Relaxed structures: CdGaSbS

In CdGaSbS, every Cd atom was replaced by Mg, Ca, Mn or Zn. Each began in the structure of CdGaSbS, and the atoms and the lattice relaxed within its symmetry.

CdGaSbS (R3m), relaxed in HSE06 (VASP):
{"group": "R3m", "cell": {"a": 4.269, "c": 20.775}, "sites": [["Cd", "3a", 0, 0, 0.9999], ["Ga", "3a", 0, 0, 0.489], ["S", "3a", 0, 0, 0.3765], ["Sb", "3a", 0, 0, 0.8654]]}

CdGaSbS (R3m), relaxed in CAM-B3LYP (VASP):
{"group": "R3m", "cell": {"a": 4.249, "c": 20.825}, "sites": [["Cd", "3a", 0, 0, 0.0008], ["Ga", "3a", 0, 0, 0.5106], ["S", "3a", 0, 0, 0.6231], ["Sb", "3a", 0, 0, 0.1346]]}

MgGaSbS (R3m), relaxed in PBEsol (GPAW) (doubtful: two programs disagree under PBEsol):
{"group": "R3m", "cell": {"a": 4.196, "c": 20.449}, "sites": [["Ga", "3a", 0, 0, 0.512], ["Mg", "3a", 0, 0, 0.9952], ["S", "3a", 0, 0, 0.6288], ["Sb", "3a", 0, 0, 0.1332]]}

MgGaSbS (R3m), relaxed in r2SCAN (VASP) (doubtful: two programs disagree under PBEsol):
{"group": "R3m", "cell": {"a": 4.205, "c": 20.521}, "sites": [["Ga", "3a", 0, 0, 0.5123], ["Mg", "3a", 0, 0, 0.9953], ["S", "3a", 0, 0, 0.6283], ["Sb", "3a", 0, 0, 0.1334]]}

CaGaSbS (R3m), relaxed in PBEsol (GPAW):
{"group": "R3m", "cell": {"a": 4.371, "c": 21.813}, "sites": [["Ca", "3a", 0, 0, 0.005], ["Ga", "3a", 0, 0, 0.4875], ["S", "3a", 0, 0, 0.3774], ["Sb", "3a", 0, 0, 0.8609]]}

CaGaSbS (R3m), relaxed in r2SCAN (VASP):
{"group": "R3m", "cell": {"a": 4.398, "c": 21.957}, "sites": [["Ca", "3a", 0, 0, 0.9951], ["Ga", "3a", 0, 0, 0.5128], ["S", "3a", 0, 0, 0.6217], ["Sb", "3a", 0, 0, 0.1396]]}

MnGaSbS (R3m), spin-polarized, not the ground state, relaxed in PBEsol (GPAW):
{"group": "R3m", "cell": {"a": 4.144, "c": 19.914}, "sites": [["Ga", "3a", 0, 0, 0.4869], ["Mn", "3a", 0, 0, 0.006], ["S", "3a", 0, 0, 0.3677], ["Sb", "3a", 0, 0, 0.8703]]}

MnGaSbS (R3m), spin-polarized, not the ground state, relaxed in r2SCAN (VASP):
{"group": "R3m", "cell": {"a": 4.196, "c": 20.193}, "sites": [["Ga", "3a", 0, 0, 0.5122], ["Mn", "3a", 0, 0, 0.9952], ["S", "3a", 0, 0, 0.6296], ["Sb", "3a", 0, 0, 0.1322]]}

ZnGaSbS (R3m), relaxed in PBEsol (GPAW):
{"group": "R3m", "cell": {"a": 4.1, "c": 19.857}, "sites": [["Ga", "3a", 0, 0, 0.5114], ["S", "3a", 0, 0, 0.6302], ["Sb", "3a", 0, 0, 0.1292], ["Zn", "3a", 0, 0, 0.9984]]}

ZnGaSbS (R3m), relaxed in r2SCAN (VASP):
{"group": "R3m", "cell": {"a": 4.127, "c": 19.912}, "sites": [["Ga", "3a", 0, 0, 0.4886], ["S", "3a", 0, 0, 0.3709], ["Sb", "3a", 0, 0, 0.8701], ["Zn", "3a", 0, 0, 0.0013]]}

ZnGaSbS (R3m), relaxed in CAM-B3LYP (VASP):
{"group": "R3m", "cell": {"a": 4.124, "c": 20.023}, "sites": [["Ga", "3a", 0, 0, 0.511], ["S", "3a", 0, 0, 0.6282], ["Sb", "3a", 0, 0, 0.1304], ["Zn", "3a", 0, 0, 0.9996]]}

MgGaSbS (R3m), held on the lattice of CdGaSbS, relaxed in HSE06 (VASP):
{"group": "R3m", "cell": {"a": 4.269, "c": 20.778}, "sites": [["Ga", "3a", 0, 0, 0.488], ["Mg", "3a", 0, 0, 0.0044], ["S", "3a", 0, 0, 0.3724], ["Sb", "3a", 0, 0, 0.866]]}

MgGaSbS (R3m), held on the lattice of CdGaSbS, relaxed in PBEsol (GPAW):
{"group": "R3m", "cell": {"a": 4.232, "c": 20.604}, "sites": [["Ga", "3a", 0, 0, 0.4881], ["Mg", "3a", 0, 0, 0.0047], ["S", "3a", 0, 0, 0.3715], ["Sb", "3a", 0, 0, 0.8665]]}

MgGaSbS (R3m), held on the lattice of CdGaSbS, relaxed in r2SCAN (VASP):
{"group": "R3m", "cell": {"a": 4.263, "c": 20.766}, "sites": [["Ga", "3a", 0, 0, 0.4879], ["Mg", "3a", 0, 0, 0.0047], ["S", "3a", 0, 0, 0.3721], ["Sb", "3a", 0, 0, 0.8661]]}
